Relaxed structures: BaAl2Zr2O8

In BaAl2Zr2O8, every Zr atom was replaced by Si, V or Mn. Each began in the structure of BaAl2Zr2O8, and the atoms and the lattice relaxed within its symmetry.

BaAl2Si2O8 (P-3), relaxed in r2SCAN (VASP):
{"group": "P-3", "cell": {"a": 5.301, "c": 7.814}, "sites": [["Al", "2d", "1/3", "2/3", 0.2947], ["Ba", "1a", 0, 0, 0], ["O", "2d", "1/3", "2/3", 0.5127], ["O", "6g", 0.0111, 0.5726, 0.7927], ["Si", "2d", "1/3", "2/3", 0.716]]}

BaAl2Si2O8 (P-3), relaxed in PBEsol (VASP):
{"group": "P-3", "cell": {"a": 5.291, "c": 7.822}, "sites": [["Al", "2d", "1/3", "2/3", 0.2942], ["Ba", "1a", 0, 0, 0], ["O", "2d", "1/3", "2/3", 0.5128], ["O", "6g", 0.011, 0.5804, 0.7943], ["Si", "2d", "1/3", "2/3", 0.7168]]}

BaAl2V2O8 (P-3), spin-polarized, relaxed in PBEsol (VASP):
{"group": "P-3", "cell": {"a": 5.483, "c": 7.928}, "sites": [["Al", "2d", "1/3", "2/3", 0.2813], ["Ba", "1a", 0, 0, 0], ["O", "2d", "1/3", "2/3", 0.501], ["O", "6g", 0.0037, 0.406, 0.2007], ["V", "2d", "1/3", "2/3", 0.7184]]}

BaAl2Mn2O8 (P-3), spin-polarized, unstable to distortion according to a learned potential, relaxed in PBEsol (VASP):
{"group": "P-3", "cell": {"a": 5.369, "c": 8.146}, "sites": [["Al", "2d", "1/3", "2/3", 0.2804], ["Ba", "1a", 0, 0, 0], ["Mn", "2d", "1/3", "2/3", 0.7077], ["O", "2d", "1/3", "2/3", 0.4944], ["O", "6g", 0.004, 0.5906, 0.8024]]}

BaAl2V2O8 (P-3), held on the lattice of BaAl2Zr2O8, spin-polarized, relaxed in r2SCAN (VASP):
{"group": "P-3", "cell": {"a": 5.693, "c": 8.223}, "sites": [["Al", "2d", "1/3", "2/3", 0.2876], ["Ba", "1a", 0, 0, 0], ["O", "2d", "1/3", "2/3", 0.5006], ["O", "6g", 0.0045, 0.4315, 0.2107], ["V", "2d", "1/3", "2/3", 0.7125]]}

BaAl2V2O8 (P-3), held on the lattice of BaAl2Zr2O8, spin-polarized, relaxed in PBEsol (VASP):
{"group": "P-3", "cell": {"a": 5.678, "c": 8.177}, "sites": [["Al", "2d", "1/3", "2/3", 0.2871], ["Ba", "1a", 0, 0, 0], ["O", "2d", "1/3", "2/3", 0.5024], ["O", "6g", 0.0035, 0.4247, 0.2093], ["V", "2d", "1/3", "2/3", 0.7146]]}
